Relaxed structures: Pbam Y4C5(010) on F-43m BeSe(111)A

2 cells of Y4C5(010) on 4 of BeSe(111)A, with [101] along [10-1]; the film is strained by −0.4% and −3.9% in the plane and +1.3% along its normal. The learned potential PET-MAD placed the film on the substrate, for up to three pairs of terminations. DFT then relaxed up to 6 Å on each side of the interface, with the rest of the substrate held and the rest of the film rigid, and the same atoms of each slab alone.

The interface (32 Be, 20 C, 32 Se and 16 Y atoms), relaxed in r2SCAN+rVV10:
100
Lattice="7.291 0 0 3.6455 6.3142 0 0 0 48" pbc="T T F"
Be 1.827 3.153 7.144
Se 5.47 1.049 7.209
Se 1.827 1.054 7.242
Se 3.643 4.205 7.243
Se 7.3 4.203 7.242
Be 3.772 2.031 8.112
Be 7.172 2.031 8.109
Be 9.114 5.4 8.112
Be 5.473 5.257 8.183
Se 3.65 2.103 10.342
Se 7.291 2.102 10.338
Se 9.116 5.264 10.342
Se 5.47 5.261 10.359
Be 3.667 0.012 11.083
Be 7.273 0.012 11.083
Be 5.471 3.134 11.083
Be 1.823 3.156 11.077
Se 0 0 13.307
Se 3.646 0 13.307
Se 1.823 3.157 13.307
Se 5.468 3.157 13.307
Be 1.823 1.052 14.051
Be 5.468 1.052 14.051
Be 3.646 4.209 14.051
Be 7.291 4.209 14.051
Se 1.823 1.052 16.284
Se 5.468 1.052 16.284
Se 3.646 4.209 16.284
Se 7.291 4.209 16.284
Be 3.646 2.105 17.028
Be 7.291 2.105 17.028
Be 5.468 5.262 17.028
Be 9.114 5.262 17.028
Se 3.646 2.105 19.26
Se 7.291 2.105 19.26
Se 5.468 5.262 19.26
Se 9.114 5.262 19.26
Be 0 0 20.004
Be 3.646 0 20.004
Be 1.823 3.157 20.004
Be 5.468 3.157 20.004
Se 0 0 22.237
Se 3.646 0 22.237
Se 1.823 3.157 22.237
Se 5.468 3.157 22.237
Be 1.823 1.052 22.981
Be 5.468 1.052 22.981
Be 3.646 4.209 22.981
Be 7.291 4.209 22.981
Se 1.762 1.018 25.212
Se 5.436 1.027 25.205
Se 3.607 4.196 25.205
Se 7.26 4.192 25.221
Be 3.585 2.07 25.846
Be 7.254 2.095 25.989
Be 5.44 5.236 25.988
Be 9.072 5.239 25.998
Se 3.481 2.012 28.109
Be 5.317 3.072 28.134
Se 7.118 2 28.222
Se 5.29 5.167 28.222
Se 9.081 5.245 28.21
Be 4.208 0.279 29.308
Be 2.343 3.507 29.308
Y 1.522 0.881 30.332
Y 7.048 4.071 30.307
C 3.784 0.101 30.911
C 1.978 3.229 30.911
Y 9.628 5.561 31.536
Y 4.155 2.401 31.556
C 0.685 0.398 32.542
C 6.163 3.561 32.535
Y 8.442 2.77 33.213
Y 6.618 5.93 33.213
C 3.471 2.006 33.745
C 8.934 5.16 33.727
C 0.603 0.351 33.891
C 6.068 3.506 33.879
Y 5.68 1.172 34.557
Y 3.853 4.337 34.557
C 2.966 1.715 34.941
C 8.438 4.874 34.931
Y 1.185 0.688 36.335
Y 6.653 3.845 36.335
C 6.215 1.483 36.862
C 4.392 4.64 36.862
Y 3.932 2.272 37.324
Y 9.4 5.429 37.324
C 2.066 1.186 38.809
C 7.535 4.343 38.809
Y 6.781 1.807 39.257
Y 4.958 4.964 39.257
C 4.453 2.572 39.623
C 9.921 5.729 39.623
C 1.786 1.029 40.095
C 7.254 4.186 40.095
Y 4.044 0.229 40.595
Y 2.221 3.386 40.595
C 4.535 2.606 40.917
C 10.004 5.763 40.917

The strained slab of Pbam Y4C5(010) alone (20 C and 16 Y atoms), relaxed in r2SCAN+rVV10:
36
Lattice="7.291 0 0 3.6455 6.3142 0 0 0 24" pbc="T T F"
Y 1.315 0.765 6.737
Y 6.783 3.922 6.737
C 8.934 3.059 7.227
C 7.111 6.216 7.227
Y 3.933 2.276 7.681
Y 9.401 5.433 7.681
C 0.483 0.284 9.011
C 5.952 3.442 9.011
Y 8.352 2.723 9.549
Y 6.529 5.88 9.549
C 3.386 1.961 9.969
C 8.854 5.118 9.969
C 0.58 0.34 10.347
C 6.048 3.497 10.347
Y 5.625 1.149 10.824
Y 3.803 4.306 10.824
C 3.006 1.741 11.221
C 8.474 4.898 11.221
Y 1.17 0.683 12.655
Y 6.638 3.84 12.655
C 6.2 1.478 13.182
C 4.377 4.635 13.182
Y 3.917 2.266 13.645
Y 9.385 5.423 13.645
C 2.051 1.181 15.13
C 7.52 4.338 15.13
Y 6.766 1.802 15.578
Y 4.943 4.959 15.578
C 4.438 2.567 15.943
C 9.906 5.724 15.943
C 1.77 1.024 16.416
C 7.239 4.181 16.416
Y 4.029 0.224 16.916
Y 2.206 3.381 16.916
C 4.52 2.601 17.237
C 9.988 5.758 17.237

The interface (32 Be, 20 C, 32 Se and 16 Y atoms), relaxed in r2SCAN+rVV10:
100
Lattice="7.291 0 0 3.6455 6.3142 0 0 0 48" pbc="T T F"
Se 5.47 1.049 7.122
Be 1.827 3.153 7.058
Se 1.827 1.054 7.155
Se 3.643 4.205 7.157
Se 7.3 4.203 7.155
Be 3.772 2.031 8.025
Be 7.172 2.031 8.022
Be 9.114 5.4 8.025
Be 5.473 5.257 8.096
Se 3.65 2.103 10.255
Se 7.291 2.102 10.252
Se 5.47 5.261 10.272
Se 9.116 5.264 10.255
Be 3.667 0.012 10.996
Be 7.273 0.012 10.997
Be 5.471 3.134 10.996
Be 1.823 3.156 10.99
Se 0 0 13.22
Se 3.646 0 13.22
Se 1.823 3.157 13.22
Se 5.468 3.157 13.22
Be 1.823 1.052 13.964
Be 5.468 1.052 13.964
Be 3.646 4.209 13.964
Be 7.291 4.209 13.964
Se 1.823 1.052 16.197
Se 5.468 1.052 16.197
Se 3.646 4.209 16.197
Se 7.291 4.209 16.197
Be 3.646 2.105 16.941
Be 7.291 2.105 16.941
Be 5.468 5.262 16.941
Be 9.114 5.262 16.941
Se 3.646 2.105 19.173
Se 7.291 2.105 19.173
Se 5.468 5.262 19.173
Se 9.114 5.262 19.173
Be 0 0 19.917
Be 3.646 0 19.917
Be 1.823 3.157 19.917
Be 5.468 3.157 19.917
Se 0 0 22.15
Se 3.646 0 22.15
Se 1.823 3.157 22.15
Se 5.468 3.157 22.15
Be 1.823 1.052 22.894
Be 5.468 1.052 22.894
Be 3.646 4.209 22.894
Be 7.291 4.209 22.894
Se 1.835 1.041 25.118
Se 5.483 1.044 25.117
Se 3.661 4.204 25.118
Se 7.261 4.226 25.129
Be 7.306 2.107 25.811
Be 9.119 5.247 25.811
Be 3.665 2.093 25.852
Be 5.432 5.282 25.995
Be 1.875 3.124 27.855
Se 3.698 2.074 28.105
Se 7.296 2.128 28.062
Se 9.094 5.242 28.061
Se 5.316 5.348 28.213
Be 5.516 3.287 28.899
Be 7.202 6.206 28.899
Y 6.776 0.293 30.326
C 5.853 2.935 30.535
C 7.675 6.089 30.535
Y 8.527 3.493 30.616
C 1.399 1.182 31.614
C 3.321 4.505 31.611
C 6.345 2.63 31.703
C 8.184 5.814 31.703
Y 4.063 1.861 32.284
Y 5.836 5.046 32.259
C 1.746 1.134 32.877
C 3.532 4.231 32.875
Y 7.083 2.22 33.968
Y 8.906 5.379 33.969
C 4.852 1.405 34.556
C 6.681 4.558 34.561
Y 2.582 0.605 35.128
Y 4.41 3.77 35.127
C 7.973 1.706 36.502
C 9.796 4.863 36.502
Y 5.464 1.053 36.915
Y 7.287 4.21 36.915
C 3.185 0.262 37.411
C 5.008 3.42 37.411
C 7.702 1.87 37.798
C 9.524 5.027 37.798
Y 2.724 2.637 38.169
Y 4.547 5.794 38.169
C 3.352 0.171 38.737
C 5.175 3.328 38.737
Y 7.14 2.19 40.063
Y 8.962 5.347 40.063
C 2.17 2.956 40.485
C 3.993 6.113 40.485
Y 2.509 0.658 40.998
Y 4.331 3.815 40.998

The strained slab of Pbam Y4C5(010) alone (20 C and 16 Y atoms), relaxed in r2SCAN+rVV10:
36
Lattice="7.291 0 0 3.6455 6.3142 0 0 0 24" pbc="T T F"
C 6.682 2.52 6.725
C 8.424 5.527 6.721
Y 8.94 3.23 6.906
Y 7.058 0.117 7.135
C 2.024 0.937 7.646
C 3.825 4.071 7.652
C 6.572 2.441 8.015
C 8.45 5.709 8.005
Y 6.214 4.821 8.364
Y 4.293 1.718 8.523
C 1.72 1.085 8.916
C 3.558 4.26 8.922
Y 7.18 2.158 10.339
Y 9.003 5.321 10.337
C 4.877 1.384 10.813
C 6.716 4.534 10.758
Y 2.623 0.562 11.343
Y 4.464 3.75 11.344
C 8.001 1.686 12.745
C 9.824 4.843 12.745
Y 5.492 1.033 13.158
Y 7.315 4.19 13.158
C 3.213 0.242 13.655
C 5.036 3.399 13.655
C 7.73 1.849 14.042
C 9.552 5.006 14.042
Y 2.752 2.617 14.412
Y 4.575 5.774 14.412
C 3.38 0.151 14.98
C 5.203 3.308 14.98
Y 7.168 2.17 16.306
Y 8.99 5.327 16.306
C 2.198 2.936 16.729
C 4.021 6.093 16.729
Y 2.537 0.638 17.242
Y 4.359 3.795 17.242

The interface (32 Be, 20 C, 32 Se and 16 Y atoms), relaxed in r2SCAN+rVV10:
100
Lattice="7.291 0 0 3.6455 6.3142 0 0 0 48" pbc="T T F"
Se 1.846 1.063 6.709
Se 5.451 1.058 6.703
Se 3.643 4.186 6.703
Be 7.292 1.642 7.63
Be 3.651 2.104 7.571
Be 5.066 5.489 7.63
Be 9.51 5.487 7.628
Se 3.647 2.105 9.805
Se 7.293 2.123 9.78
Se 5.487 5.253 9.781
Se 9.098 5.252 9.777
Be 0 0 10.533
Be 3.647 0.022 10.528
Be 1.843 3.148 10.528
Be 5.451 3.147 10.527
Se 0 0 12.755
Se 3.646 0 12.755
Se 1.823 3.157 12.755
Se 5.468 3.157 12.755
Be 1.823 1.052 13.499
Be 5.468 1.052 13.499
Be 3.646 4.209 13.499
Be 7.291 4.209 13.499
Se 1.823 1.052 15.731
Se 5.468 1.052 15.731
Se 3.646 4.209 15.731
Se 7.291 4.209 15.731
Be 3.646 2.105 16.476
Be 7.291 2.105 16.476
Be 5.468 5.262 16.476
Be 9.114 5.262 16.476
Se 3.646 2.105 18.708
Se 7.291 2.105 18.708
Se 5.468 5.262 18.708
Se 9.114 5.262 18.708
Be 0 0 19.452
Be 3.646 0 19.452
Be 1.823 3.157 19.452
Be 5.468 3.157 19.452
Se 0 0 21.684
Se 3.646 0 21.684
Se 1.823 3.157 21.684
Se 5.468 3.157 21.684
Be 1.823 1.052 22.429
Be 5.468 1.052 22.429
Be 3.646 4.209 22.429
Be 7.291 4.209 22.429
Se 5.49 1.066 24.609
Se 3.644 4.209 24.65
Se 1.805 1.039 24.689
Se 7.27 4.202 24.689
Be 3.674 2.088 25.33
Be 9.113 5.296 25.329
Be 5.44 5.247 25.448
Be 7.268 2.093 25.472
Se 3.659 2.049 27.511
Se 9.07 5.303 27.51
Se 7.227 2.072 27.754
Se 5.323 5.183 27.836
Be 7.185 6.255 27.777
Be 9.111 3.157 28.151
Be 7.02 0.072 28.83
Be 5.395 2.904 28.828
Se 2.551 3.575 30.042
C 6.98 0.115 30.567
C 5.41 2.854 30.566
Y 5.727 5.427 30.761
Y 7.806 2.417 31.223
C 5.424 3.154 31.858
C 10.897 6.301 31.859
C 7.547 4.779 32.148
C 2.431 1.008 32.154
Y 4.991 0.794 32.452
Y 3.231 3.987 32.68
C 2.652 1.649 33.255
C 8.208 4.654 33.254
Y 0.702 0.426 34.244
Y 6.174 3.58 34.243
C 5.777 1.249 34.864
C 4.007 4.435 34.894
Y 3.548 2.063 35.482
Y 9.013 5.225 35.482
C 1.651 0.973 36.832
C 7.119 4.13 36.832
Y 6.433 1.626 37.245
Y 4.61 4.783 37.245
C 4.154 2.417 37.742
C 9.622 5.574 37.742
C 1.379 0.809 38.129
C 6.847 3.967 38.129
Y 3.693 0.042 38.499
Y 1.87 3.199 38.499
C 4.321 2.508 39.067
C 9.789 5.665 39.067
Y 0.817 0.489 40.393
Y 6.286 3.646 40.393
C 8.607 2.88 40.816
C 6.784 6.037 40.816
Y 3.477 2.021 41.329
Y 8.945 5.178 41.329
